Relaxed structures: I4/mmm ZrH2(112) on F-43m SiGe(110)

4 cells of ZrH2(112) on 3 of SiGe(110), with [11-1] along [1-1-2]; the film is strained by +1.7% and −3.5% in the plane and +1.8% along its normal. The learned potential PET-MAD placed the film on the substrate, for up to three pairs of terminations. DFT then relaxed up to 6 Å on each side of the interface, with the rest of the substrate held and the rest of the film rigid, and the same atoms of each slab alone.

The interface (36 Ge, 62 H, 36 Si and 28 Zr atoms), relaxed in r2SCAN+rVV10:
162
Lattice="3.9106 5.5305 0 -7.8213 5.5305 0 0 0 50.4" pbc="T T F"
H -1.949 3.64 7.535
H 1.962 3.64 7.535
H -1.949 9.171 7.535
H 0.014 0.519 7.565
H -3.897 6.05 7.565
H 0.014 6.05 7.565
Si 0.007 1.399 8.772
Ge -1.948 2.748 8.787
Si -3.903 6.929 8.772
Si 0.007 6.929 8.772
Ge -5.858 8.278 8.787
Ge -1.948 8.278 8.787
Si -5.86 4.153 10.706
Si -1.95 4.153 10.706
Si 1.961 4.153 10.706
Ge -7.814 5.533 10.707
Ge -3.903 5.533 10.707
Ge 0.007 5.533 10.707
Si 0.003 1.384 12.66
Ge -1.952 2.767 12.662
Si -3.908 6.914 12.66
Si 0.003 6.914 12.66
Ge -5.862 8.297 12.662
Ge -1.952 8.297 12.662
Ge 0 0 14.616
Si -5.866 4.148 14.616
Si -1.955 4.148 14.616
Si 1.955 4.148 14.616
Ge -3.911 5.53 14.616
Ge 0 5.531 14.616
Si 0 1.383 16.571
Ge -1.955 2.765 16.571
Ge 1.955 2.765 16.571
Si -3.911 6.913 16.571
Si 0 6.913 16.571
Ge -1.955 8.296 16.571
Ge 0 0 18.526
Si -5.866 4.148 18.526
Si -1.955 4.148 18.526
Si 1.955 4.148 18.526
Ge -3.911 5.53 18.526
Ge 0 5.531 18.526
Si 0 1.383 20.482
Ge -1.955 2.765 20.482
Ge 1.955 2.765 20.482
Si -3.911 6.913 20.482
Si 0 6.913 20.482
Ge -1.955 8.296 20.482
Ge 0 0 22.437
Si -5.866 4.148 22.437
Si -1.955 4.148 22.437
Si 1.955 4.148 22.437
Ge -3.911 5.53 22.437
Ge 0 5.531 22.437
Si 0 1.383 24.392
Ge -1.955 2.765 24.392
Ge 1.955 2.765 24.392
Si -3.911 6.913 24.392
Si 0 6.913 24.392
Ge -1.955 8.296 24.392
Si 1.962 4.179 26.327
Ge -7.804 5.547 26.342
Ge -0.023 5.494 26.322
Si -1.985 4.121 26.351
Ge -3.922 5.543 26.375
Si -1.951 9.666 26.374
Si 0.066 1.454 28.27
Ge -2.035 2.67 28.281
Ge 2.02 2.867 28.309
Si -0.086 6.801 28.301
Si -3.915 6.928 28.344
Ge -1.955 8.292 28.349
Si -2.267 4.113 30.164
Ge -7.568 5.574 30.165
Si 1.983 4.116 30.389
Ge -0.075 5.541 30.362
Ge -4.105 5.789 30.449
Si -1.748 9.431 30.461
Zr -5.955 7.56 32.441
Zr -0.002 7.697 32.416
Zr -1.908 4.899 32.582
H -1.912 6.948 32.619
H -4.021 8.271 32.628
Zr -4.014 10.305 32.592
H -0.076 1.358 32.665
H -1.946 2.806 32.655
H -3.823 4.161 32.71
H -6.013 5.553 32.706
H 1.889 4.094 32.781
H -0.017 5.652 32.819
Zr -4.911 4.87 34.248
H -4.93 6.962 34.216
H -0.968 8.322 34.213
Zr -1.001 2.1 34.271
H 0.976 2.78 34.279
H -0.988 4.184 34.331
Zr 0.955 4.869 34.345
H -2.946 5.577 34.282
H 2.918 5.563 34.329
H 0.951 6.977 34.278
Zr -2.953 7.629 34.252
H -2.95 9.702 34.295
H 0.037 1.478 36.01
H -1.926 2.883 36.011
H 2.004 4.234 36.036
H -3.886 4.263 35.987
Zr -1.936 4.947 36.03
H -5.828 5.624 35.987
H 0.017 5.661 36.033
H -1.928 7.032 35.987
Zr -5.836 7.685 36.009
Zr 0.026 7.719 36.004
H -3.871 8.386 35.988
Zr -3.879 10.456 36.034
Zr -0.866 2.291 37.711
H 1.09 2.982 37.711
H -0.865 4.365 37.711
Zr -4.776 5.056 37.711
Zr 1.09 5.056 37.711
H -2.821 5.748 37.711
H 3.045 5.748 37.711
H -4.776 7.13 37.711
H 1.09 7.13 37.711
Zr -2.821 7.822 37.711
H -0.866 8.513 37.711
H -2.821 9.896 37.711
H 0.167 1.704 39.397
H -1.762 3.068 39.397
H -3.744 4.47 39.397
H 2.122 4.47 39.397
Zr -1.774 5.154 39.364
H -5.673 5.833 39.397
H 0.193 5.833 39.397
H -1.788 7.235 39.397
Zr -5.684 7.919 39.364
Zr 0.182 7.919 39.364
H -3.718 8.598 39.397
Zr -3.729 10.684 39.364
H 1.196 3.179 41.029
H -0.708 4.527 41.027
H -2.715 5.944 41.029
H 3.151 5.944 41.029
H -4.618 7.292 41.027
H 1.248 7.292 41.027
H -0.759 8.71 41.029
H -2.663 10.058 41.027
Zr -0.734 2.471 41.157
Zr -4.645 5.236 41.157
Zr 1.221 5.236 41.157
Zr -2.69 8.001 41.157
Zr -1.674 5.289 42.521
Zr -5.584 8.054 42.521
Zr 0.282 8.054 42.521
Zr -3.629 10.819 42.521
H 0.308 1.804 42.875
H -1.71 3.23 42.875
H -3.603 4.569 42.875
H 2.263 4.569 42.875
H -5.621 5.995 42.875
H 0.245 5.995 42.875
H -1.647 7.334 42.875
H -3.665 8.761 42.875

The strained slab of I4/mmm ZrH2(112) alone (56 H and 28 Zr atoms), relaxed in r2SCAN+rVV10:
84
Lattice="3.9106 5.5305 0 -7.8213 5.5305 0 0 0 24" pbc="T T F"
H -0.108 1.22 6.877
H -2.134 2.652 6.877
H -4.019 3.985 6.877
H 1.847 3.985 6.877
H -6.045 5.418 6.877
H -0.179 5.418 6.877
H -2.064 6.75 6.877
H -4.089 8.183 6.877
Zr -2.108 4.689 7.185
Zr -6.019 7.454 7.185
Zr -0.153 7.454 7.185
Zr -4.063 10.219 7.185
Zr -1.07 2.008 8.56
Zr -4.981 4.773 8.56
Zr 0.885 4.773 8.56
Zr -3.025 7.538 8.56
H 0.856 2.72 8.691
H -1.041 4.062 8.691
H -3.054 5.485 8.691
H 2.812 5.485 8.691
H -4.951 6.827 8.691
H 0.915 6.827 8.691
H -1.099 8.251 8.691
H -2.996 9.592 8.691
H -0.033 1.44 10.312
H -1.95 2.797 10.313
H -3.943 4.205 10.312
H 1.923 4.206 10.312
Zr -1.964 4.89 10.339
H -5.861 5.562 10.313
H 0.005 5.562 10.313
H -1.988 6.971 10.312
Zr -5.875 7.655 10.339
Zr -0.009 7.656 10.339
H -3.906 8.327 10.313
Zr -3.92 10.421 10.339
Zr -0.919 2.22 12.004
H 1.037 2.912 12.004
H -0.919 4.294 12.004
Zr -4.83 4.986 12.004
Zr 1.036 4.986 12.004
H -2.874 5.677 12.004
H 2.992 5.677 12.004
H -4.83 7.06 12.004
H 1.036 7.06 12.004
Zr -2.874 7.751 12.004
H -0.919 8.442 12.004
H -2.874 9.825 12.004
H 0.114 1.634 13.69
H -1.816 2.997 13.691
H -3.797 4.399 13.69
H 2.069 4.399 13.69
Zr -1.827 5.083 13.658
H -5.726 5.762 13.691
H 0.14 5.762 13.691
H -1.842 7.164 13.69
Zr -5.738 7.848 13.658
Zr 0.128 7.848 13.658
H -3.771 8.528 13.691
Zr -3.782 10.613 13.658
H 1.143 3.109 15.323
H -0.761 4.457 15.32
H -2.768 5.874 15.323
H 3.098 5.874 15.323
H -4.672 7.222 15.32
H 1.194 7.222 15.32
H -0.813 8.639 15.323
H -2.716 9.987 15.32
Zr -0.788 2.4 15.45
Zr -4.698 5.165 15.45
Zr 1.168 5.165 15.45
Zr -2.743 7.931 15.45
Zr -1.727 5.218 16.815
Zr -5.638 7.983 16.815
Zr 0.228 7.983 16.815
Zr -3.682 10.749 16.815
H 0.255 1.733 17.168
H -1.763 3.159 17.168
H -3.656 4.498 17.168
H 2.21 4.498 17.168
H -5.674 5.925 17.168
H 0.192 5.925 17.168
H -1.701 7.264 17.168
H -3.719 8.69 17.168
